Relaxed structures: amorphous Si64Mg36 oxynitride with 29% N

A learned potential made each cell by melting and quenching, and DFT then relaxed it at 0 K.

A cell of the glass, with its volume free (Mg14N16O40Si25), relaxed in r2SCAN+rVV10:
95
Lattice="10.2958 0 0 0 10.2958 0 0 0 10.2958" pbc="T T T"
N 2.959 9.866 0.086
O 0.549 4.908 0.246
O 9.14 6.888 0.245
Si 1.555 3.53 0.346
Si 4.015 6.157 0.265
N 5.155 7.397 0.317
Si 1.297 10.154 0.317
Si 4.201 0.752 0.381
Mg 7.134 6.853 0.617
Si 7.068 3.389 0.946
O 7.974 4.823 0.906
Si 9.519 5.518 0.991
O 2.905 3.511 1.242
O 0.484 2.752 1.302
O 8.531 0.382 1.405
O 5.556 3.768 1.427
Mg 9.235 8.719 1.401
Mg 3.753 8.48 1.736
O 1.12 0.286 1.859
O 3.794 5.98 1.898
N 4.447 1.305 1.968
Si 4.243 2.975 2.066
O 7.551 7.958 2.19
O 7.661 2.794 2.399
Si 0.707 1.69 2.512
O 9.651 5.664 2.624
Si 8.307 1.277 2.76
O 10.008 8.589 3.137
Si 4.563 5.481 3.291
N 6.218 5.835 3.28
N 2.545 8.351 3.343
Si 6.537 7.516 3.37
N 5.174 8.548 3.414
O 1.975 2.11 3.47
Mg 7.803 4.588 3.516
Mg 5.381 0.457 3.63
N 9.729 1.605 3.583
N 4.012 3.864 3.564
O 7.328 0.419 3.706
O 1.383 4.67 3.753
Si 1.045 8.402 4.002
Si 0.098 5.568 4.143
Si 2.453 3.524 4.188
Mg 8.577 9.316 4.233
Si 3.847 8.031 4.344
O 3.911 6.345 4.584
O 7.458 7.784 4.773
O 9.153 4.877 4.955
N 0.656 6.972 4.992
O 1.009 9.725 5.039
O 5.208 1.758 5.068
Mg 0.656 1.75 5.161
O 2.055 3.138 5.697
O 3.868 8.816 5.808
O 9.007 9.973 6.088
Si 7 7.708 6.39
Si 0.402 9.751 6.545
Si 5.299 2.053 6.622
Mg 4.315 5.531 6.582
O 5.788 6.732 6.595
Si 1.088 6.903 6.675
N 6.518 9.382 6.731
Mg 8.717 5.405 6.867
Si 4.814 9.498 6.929
Si 7.73 0.252 7.037
N 0.776 1.012 7.087
O 2.582 6.378 7.142
O 4.325 0.735 7.224
N 6.973 1.777 7.203
O 8.33 7.338 7.197
Mg 2.514 2.199 7.309
N 4.453 3.385 7.339
O 0.169 5.855 7.546
N 0.853 8.432 7.467
O 7.427 4.45 7.856
O 9.353 2.765 8.26
Si 7.67 2.971 8.346
O 4.551 8.655 8.33
O 8.744 0.246 8.449
Si 10.083 1.344 8.412
Mg 1.621 5.413 8.733
Mg 9.385 7.962 8.791
Mg 2.546 8.329 8.847
N 2.198 3.492 9.04
Si 3.958 3.479 8.981
O 7.276 8.546 9.531
O 4.505 4.889 9.634
Si 5.649 8.617 9.604
O 0.687 1.097 9.713
O 4.294 2.042 9.685
N 7.245 2.473 9.904
O 2.621 6.686 9.923
Mg 7.466 0.449 10.111
O 0.345 8.906 10.25
O 5.553 10.148 10.25

A cell of the glass, with its volume free (Mg15N18O42Si27), relaxed in r2SCAN+rVV10:
102
Lattice="10.7455 0 0 0 10.7455 0 0 0 10.7455" pbc="T T T"
N 2.492 6.75 0.323
Mg 3.079 8.7 0.3
N 7.231 10.565 0.316
O 1.29 2.569 0.372
O 1.37 9.694 0.417
Si 3.693 5.53 0.484
O 8.046 5.005 0.584
Mg 5.244 10.444 0.648
O 5.282 5.808 0.692
Si 8.349 3.372 0.804
Si 0.872 6.47 0.795
N 0.321 4.959 1.13
Si 0.427 3.373 1.557
O 4.375 9.072 1.63
Si 0.437 9.25 1.639
O 9.733 9.947 1.577
O 2.867 0.768 1.672
O 6.982 3.045 1.707
O 0.175 7.624 1.701
Si 8.1 10.068 1.659
N 9.57 2.73 1.797
O 3.308 4.583 1.826
O 5.291 1.298 2.038
Mg 6.531 5.077 2.066
O 7.482 8.595 2.09
Si 6.697 1.77 2.749
Si 3.87 1.03 2.82
N 7.754 0.449 2.871
O 1.256 9.424 3.048
N 0.827 2.877 3.146
Si 3.803 4.273 3.324
O 7.605 6.212 3.256
Si 7.205 7.773 3.43
O 3.526 2.554 3.506
Si 9.891 2.698 3.518
Mg 4.201 8.939 3.51
O 5.256 4.828 3.62
O 4.182 0.104 4.103
O 9.245 4.051 4.119
Mg 9.445 6.082 4.055
O 5.716 7.816 4.09
Si 1.975 2.874 4.337
N 6.756 2.107 4.429
O 8.343 8.271 4.514
Si 1.105 8.812 4.537
Si 7.952 0.781 4.565
N 2.663 4.455 4.59
N 9.605 1.405 4.691
O 0.276 7.43 4.697
O 2.698 8.461 5.015
Mg 5.639 6.116 5.156
Mg 7.796 3.66 5.36
O 0.64 10.073 5.422
Mg 5.429 0.681 5.574
N 1.589 1.875 5.566
Si 0.199 0.899 5.729
N 7.231 10.462 5.664
Si 7.917 8.972 5.942
O 8.997 5.776 5.963
O 3.799 6.352 6.117
Si 2.858 4.952 6.191
O 6.379 4.756 6.333
Mg 0.207 6.666 6.489
Si 3.113 7.855 6.532
O 9.324 9.163 6.739
N 7.102 7.64 6.812
O 1.476 5.242 6.902
O 3.692 3.849 7.086
Si 8.24 6.393 7.23
O 4.342 0.652 7.267
Mg 2.526 1.49 7.258
O 7.842 2.925 7.277
N 4.355 8.712 7.261
N 10.599 0.869 7.412
O 1.817 7.642 7.453
Si 6.806 4.07 7.74
Si 5.814 8.025 7.945
Si 9.885 10.178 7.889
O 9.645 6.878 7.991
Si 4.575 10.134 8.279
Mg 9.029 1.933 8.446
O 7.723 5.319 8.429
Si 3.999 3.504 8.687
O 5.636 3.523 8.746
N 6.144 9.564 8.692
Mg 1.759 6.056 8.836
O 8.587 10.719 8.773
O 5.504 6.792 8.882
O 10.639 9.156 8.914
N 2.843 2.247 9.064
O 0.657 4.246 9.144
Si 9.756 7.857 9.338
Si 7.545 9.72 9.664
O 3.771 10.249 9.728
Si 1.855 3.433 9.823
N 3.251 4.583 9.82
N 8.207 8.131 9.858
O 8.803 3.009 10.039
Mg 9.774 4.875 10.029
O 0.031 6.766 10.059
Mg 6.838 6.395 10.236
Mg 2.26 0.702 10.629

A cell of the glass, with its volume free (Mg14N16O40Si25), relaxed in r2SCAN+rVV10:
95
Lattice="10.3517 0 0 0 10.3517 0 0 0 10.3517" pbc="T T T"
O 9.865 3.283 0.083
Si 8.656 8.172 0.074
O 7.989 9.633 0.158
O 7.386 4.164 0.342
Si 5.793 4.527 0.261
O 2.403 9.632 0.303
Si 4.59 1.847 0.386
Si 1.674 8.204 0.409
N 10.313 8.163 0.52
Mg 1.804 5.121 0.707
O 1.226 1.469 0.779
Si 7.134 0.37 0.996
N 8.014 1.772 1.143
N 4.939 3.326 1.102
O 5.827 6.017 1.062
Si 2.234 0.43 1.448
N 8.265 7.206 1.429
O 3.788 1.029 1.585
Mg 9.979 2.015 1.775
O 3.426 5.68 1.909
O 0.196 5.802 2.008
Si 9.906 7.31 2.007
O 1.939 7.775 1.988
Si 6.958 6.473 2.125
O 1.64 3.828 2.321
O 4.418 8.127 2.324
Mg 7.581 3.254 2.49
N 6.639 10.077 2.571
Mg 3.559 3.825 2.722
Si 3.216 7.033 2.756
O 1.744 10.339 2.909
O 9.488 3.511 2.993
O 7.321 5.129 3.034
Si 0.38 4.521 3.084
Si 5.618 8.768 3.251
O 9.245 0.763 3.383
O 10.005 8.038 3.436
Mg 4.924 1.052 3.497
N 6.505 7.302 3.623
Si 7.709 0.597 3.885
N 6.742 2.055 4.004
Mg 1.483 8.653 3.982
O 3.646 2.291 4.059
Mg 0.608 0.839 4.28
N 2.673 7.021 4.345
O 4.885 9.597 4.429
Si 7.006 5.845 4.533
N 0.515 5.045 4.742
Mg 8.598 8.088 4.752
O 3.105 4.478 5.006
N 1.13 2.467 5.19
Si 2.758 2.872 5.273
O 6.194 4.622 5.262
Si 2.071 5.748 5.277
N 7.668 9.982 5.297
Si 6.927 3.002 5.401
O 8.256 6.275 5.376
O 1.222 9.829 5.541
Si 10.291 3.576 5.612
N 8.589 3.153 5.809
Mg 5.616 9.425 6.197
O 9.172 8.308 6.636
O 3.357 2.585 6.779
O 6.128 2.68 6.771
Si 8.51 9.764 6.764
N 2.022 5.959 7.025
O 6.136 7.647 7.048
Si 0.951 10.068 7.098
O 9.781 0.31 7.314
O 4.645 0.325 7.419
N 10.347 3.784 7.373
Mg 5.878 4.646 7.421
Mg 8.753 6.539 7.355
Si 8.605 3.507 7.539
Si 3.464 1.336 7.805
O 7.799 4.905 7.777
O 1.882 0.827 7.924
O 1.294 8.691 7.887
O 7.232 9.796 7.882
Si 1.035 4.878 8.068
Mg 6.39 1.267 8.202
Si 1.583 7.157 8.223
O 0.148 6.268 8.519
Si 6.609 8.279 8.451
N 8.058 2.35 8.639
O 8.047 7.585 9.012
O 5.165 5.05 9.211
O 3.763 1.922 9.321
O 1.814 4.201 9.306
Mg 0.958 2.402 9.428
O 5.55 8.328 9.605
N 2.384 7.052 9.739
Mg 4.436 6.853 10.042
Si 8.333 2.851 10.2
O 5.854 0.842 10.332

A cell of the glass, with its volume free (Mg14N16O40Si25), relaxed in r2SCAN+rVV10:
95
Lattice="10.3977 0 0 0 10.3977 0 0 0 10.3977" pbc="T T T"
Si 2.051 5.384 0.02
N 8.561 4.05 0.088
Si 7.033 3.214 0.161
Si 4.232 7.808 0.282
N 3.941 9.429 0.61
O 6.892 1.766 0.712
O 8.244 6.579 0.858
Si 9.293 7.818 0.932
Mg 8.15 0.459 1.262
Si 8.206 5.079 1.418
O 0.389 7.565 1.491
O 9.985 1.15 1.64
N 4.179 3.666 1.586
O 6.741 4.209 1.606
O 1.861 4.969 1.651
O 5.101 7.414 1.717
O 8.557 8.981 1.728
O 1.861 2.36 1.852
Mg 5.122 9.639 2.202
Si 2.655 3.688 2.373
Si 0.802 1.394 2.636
Si 5.461 3.837 2.717
Mg 1.486 6.691 2.791
O 6.769 0.065 2.884
O 8.782 5.136 2.897
O 1.624 0.073 3.111
Si 4.77 6.769 3.28
O 5.451 5.289 3.431
O 3.219 6.677 3.515
Mg 8.251 9.138 3.631
N 5.446 2.526 3.739
O 3.993 9.31 3.686
O 8.059 2.112 3.895
Si 6.602 1.347 3.953
O 0.296 2.19 3.98
O 2.751 3.754 3.975
O 0.374 6.027 4.209
Si 9.171 5.909 4.305
Si 2.616 9.905 4.275
O 5.716 7.56 4.421
Si 9.361 1.607 4.692
N 8.362 7.366 4.718
O 9.368 10.378 4.659
O 1.663 8.729 5.049
Mg 3.878 2.377 5.148
Mg 1.564 4.839 5.19
O 3.235 0.563 5.325
O 6.429 0.541 5.359
O 8.863 4.722 5.418
Si 6.891 7.284 5.569
Mg 4.912 9.563 5.598
Mg 10.351 9.56 6.158
O 9.265 2.092 6.266
Si 2.218 7.798 6.389
O 1.329 3.381 6.504
O 6.891 5.964 6.505
O 3.783 8.197 6.538
N 2.048 6.133 6.725
O 6.379 8.387 6.713
Si 7.988 4.807 6.77
Mg 7.557 0.774 6.973
N 0.903 0.73 7.116
Si 0.33 2.283 7.2
O 7.031 3.556 7.217
N 4.427 2.494 7.253
O 8.814 9.593 7.386
O 4.599 5.025 7.513
Mg 2.729 4.195 7.617
N 1.246 8.489 7.683
Si 5.478 3.722 7.824
Mg 0.408 6.547 7.942
Mg 3.937 6.743 7.888
O 9.06 5.197 7.96
N 5.878 0.137 8.092
Si 1.631 10.099 8.145
Si 4.532 1.123 8.248
Si 6.078 8.881 8.307
O 3.331 10.305 8.286
N 10.282 2.8 8.743
Si 8.725 9.34 8.968
O 5.018 7.853 9.132
O 7.342 8.539 9.244
Si 9.787 4.301 9.261
N 5.711 3.658 9.556
O 2.943 4.131 9.7
N 0.575 5.453 9.65
O 9.716 8.225 9.739
O 8.793 0.31 9.762
N 3.959 1.618 9.879
N 1.477 10.291 9.886
Si 3.133 0.162 10.122
Mg 0.009 1.317 10.107
Mg 1.318 8.245 10.226
Si 4.213 3.223 10.34
N 2.908 6.842 10.256

A cell of the glass, with its volume free (Mg15N16O41Si25), relaxed in r2SCAN+rVV10:
97
Lattice="10.4399 0 0 0 10.4399 0 0 0 10.4399" pbc="T T T"
O 1.425 2.254 0.037
O 10.109 4.37 0.11
O 4.822 5.261 0.146
O 9.472 1.837 0.686
Si 0.182 3.02 0.753
O 6.604 3.52 0.804
Mg 7.383 9.199 0.787
O 3.448 9.856 0.876
O 0.21 9.477 1.022
Mg 1.628 0.41 1.057
O 1.442 6.076 1.127
O 4.077 7.36 1.375
Si 5.859 4.854 1.456
N 7.209 6.034 1.458
O 7.391 0.66 1.877
Si 4.181 8.833 1.923
O 5.813 9.226 1.984
O 8.6 8.219 2.123
Mg 3.021 5.904 2.23
O 0.152 3.265 2.358
O 4.761 1.154 2.526
Si 9.967 9.153 2.452
Mg 8.884 1.605 2.606
Si 6.125 0.297 2.756
O 2.048 1.058 2.761
N 4.892 4.841 2.818
Si 8.043 6.753 2.784
Si 3.412 0.56 3.34
N 9.463 5.798 3.33
N 3.696 9.278 3.439
N 9.729 0.074 3.511
Si 9.909 4.151 3.563
N 0.434 8.309 3.633
O 8.536 3.221 3.794
N 1.888 6.153 4.138
O 7.176 7.182 4.095
Si 0.246 6.732 4.245
Si 4.887 4.332 4.424
N 6.299 0.108 4.469
Mg 2.6 8.113 4.644
Mg 5.492 8.545 4.602
Si 0.244 9.73 4.668
O 3.756 1.157 4.839
N 5.942 2.963 4.813
O 3.333 3.909 4.815
O 0.546 3.961 4.776
Si 1.976 4.76 5.099
Si 5.36 1.381 5.222
Si 7.606 3.116 5.221
O 1.689 9.834 5.358
O 5.323 5.483 5.539
Mg 7.997 6.238 5.705
N 10.024 6.797 5.809
Mg 7.951 10.377 5.752
O 8.165 1.837 6.046
O 9.688 9.452 6.002
O 8.098 4.356 6.12
N 4.091 7.942 6.06
Mg 3.126 0.094 6.423
O 1.989 5.126 6.694
Si 5.019 6.662 6.672
O 5.137 1.154 6.807
Si 10.122 8.051 6.882
O 6.666 7.144 6.95
Mg 9.063 3.102 7.446
O 7.037 9.668 7.465
O 2.411 1.44 7.618
Mg 2.704 7.419 7.803
O 0.955 8.373 7.832
O 8.929 7.974 8
N 0.527 3.165 8.122
Si 1.576 4.444 8.123
Si 7.307 8.204 8.098
Mg 4.081 2.231 8.169
N 4.393 6.157 8.161
Mg 6.359 0.848 8.319
Si 1.218 1.677 8.725
N 5.552 3.491 8.66
O 10.214 0.797 8.776
O 3.018 3.951 8.836
N 7.855 2.227 9
Si 4.5 4.721 9.004
O 1.141 5.814 8.955
O 3.701 8.599 9.049
O 4.638 0.666 9.323
O 7.699 5.008 9.389
O 1.925 0.089 9.536
Mg 10.399 9.221 9.458
Si 6.929 3.528 9.604
Si 8.889 1.149 9.722
N 6.902 7.703 9.697
Si 3.493 10.045 9.678
Mg 4.833 7.23 9.932
O 8.402 10.086 9.91
Si 7.852 6.37 10.29
Si 0.387 5.835 10.432
O 9.479 6.794 10.353
